Relaxed structures: LiPoO2Br

Films of LiPoO2Br were cut with (001) or (010) faces. Each has the bulk's composition, and bare surfaces. Indices refer to the conventional cell of the ordered crystal (P21/m). The in-plane lattice was held at the bulk's, and all atoms relaxed.

LiPoO2Br (P21/m), relaxed in HSE06:
{"group": "P2_1/m", "cell": {"a": 6.378, "b": 4.085, "c": 7.204, "beta": 90.71}, "sites": [["Br", "2e", 0.4748, 0.25, 0.7358], ["Li", "2e", 0.0682, 0.25, 0.6139], ["O", "2e", 0.0271, 0.25, 0.3502], ["O", "2e", 0.0639, 0.75, 0.0827], ["Po", "2e", 0.1879, 0.25, 0.1228]]}

The (001) surface of LiPoO2Br (P21/m), 14.4 Å film, relaxed in HSE06:
20
Lattice="6.3786 0 0 0 4.0853 0 0 0 26.1205" pbc="T T F"
O 5.84 3.064 6.548
Po 5.035 1.021 6.821
Br 2.906 3.064 7.607
O 5.978 1.021 8.485
Li 0.257 3.064 8.55
Li 5.88 1.021 10.37
O 0.13 3.064 10.534
Br 3.292 1.021 11.137
Po 1.176 3.064 12.166
O 0.378 1.021 12.454
O 5.974 3.064 13.666
Po 5.176 1.021 13.954
Br 3.06 3.064 14.984
O 6.222 1.021 15.587
Li 0.472 3.064 15.75
Li 6.095 1.021 17.57
O 0.374 3.064 17.636
Br 3.447 1.021 18.514
Po 1.317 3.064 19.3
O 0.512 1.021 19.573

The (001) surface of LiPoO2Br (P21/m), 14.4 Å film, relaxed in PBEsol:
20
Lattice="6.3083 0 0 0 4.0936 0 0 0 26.1205" pbc="T T F"
O 5.755 3.07 6.542
Po 4.939 1.023 6.86
Br 2.885 3.07 7.793
O 5.981 1.023 8.491
Li 0.277 3.07 8.546
Li 5.879 1.023 10.39
O 0.147 3.07 10.514
Br 3.289 1.023 11.172
Po 1.203 3.07 12.17
O 0.378 1.023 12.434
O 5.904 3.07 13.686
Po 5.079 1.023 13.95
Br 2.994 3.07 14.949
O 6.135 1.023 15.606
Li 0.403 3.07 15.731
Li 6.005 1.023 17.575
O 0.301 3.07 17.63
Br 3.397 1.023 18.327
Po 1.343 3.07 19.261
O 0.527 1.023 19.578

The (001) surface of LiPoO2Br (P21/m), 14.4 Å film, relaxed in r2SCAN:
20
Lattice="6.3475 0 0 0 4.103 0 0 0 26.1205" pbc="T T F"
O 5.792 3.077 6.559
Po 4.986 1.026 6.841
Br 2.861 3.077 7.706
O 5.98 1.026 8.49
Li 0.273 3.077 8.55
Li 5.868 1.026 10.381
O 0.126 3.077 10.526
Br 3.302 1.026 11.118
Po 1.186 3.077 12.164
O 0.382 1.026 12.446
O 5.94 3.077 13.675
Po 5.135 1.026 13.957
Br 3.02 3.077 15.002
O 6.195 1.026 15.594
Li 0.453 3.077 15.739
Li 6.048 1.026 17.57
O 0.341 3.077 17.631
Br 3.46 1.026 18.414
Po 1.335 3.077 19.28
O 0.529 1.026 19.562

The (010) surface of LiPoO2Br (P21/m), 8.2 Å film, relaxed in HSE06:
20
Lattice="7.2034 0.0483 0 0.0309 6.3786 0 0 0 19.1417" pbc="T T F"
Br 1.934 3.142 6.42
O 0.569 6.17 6.409
Po 6.383 1.354 6.744
O 4.727 0.364 6.838
Li 2.938 0.866 6.971
Po 0.907 5.253 8.264
O 6.852 0.708 8.615
Br 5.356 3.472 8.573
Li 4.436 5.933 8.626
O 2.554 6.25 8.579
Li 2.798 0.494 10.515
O 0.383 5.719 10.527
O 4.68 0.177 10.563
Br 1.878 2.955 10.569
Po 6.327 1.174 10.878
Li 4.296 5.561 12.17
O 2.507 6.063 12.304
Po 0.852 5.073 12.398
O 6.665 0.257 12.733
Br 5.3 3.285 12.721
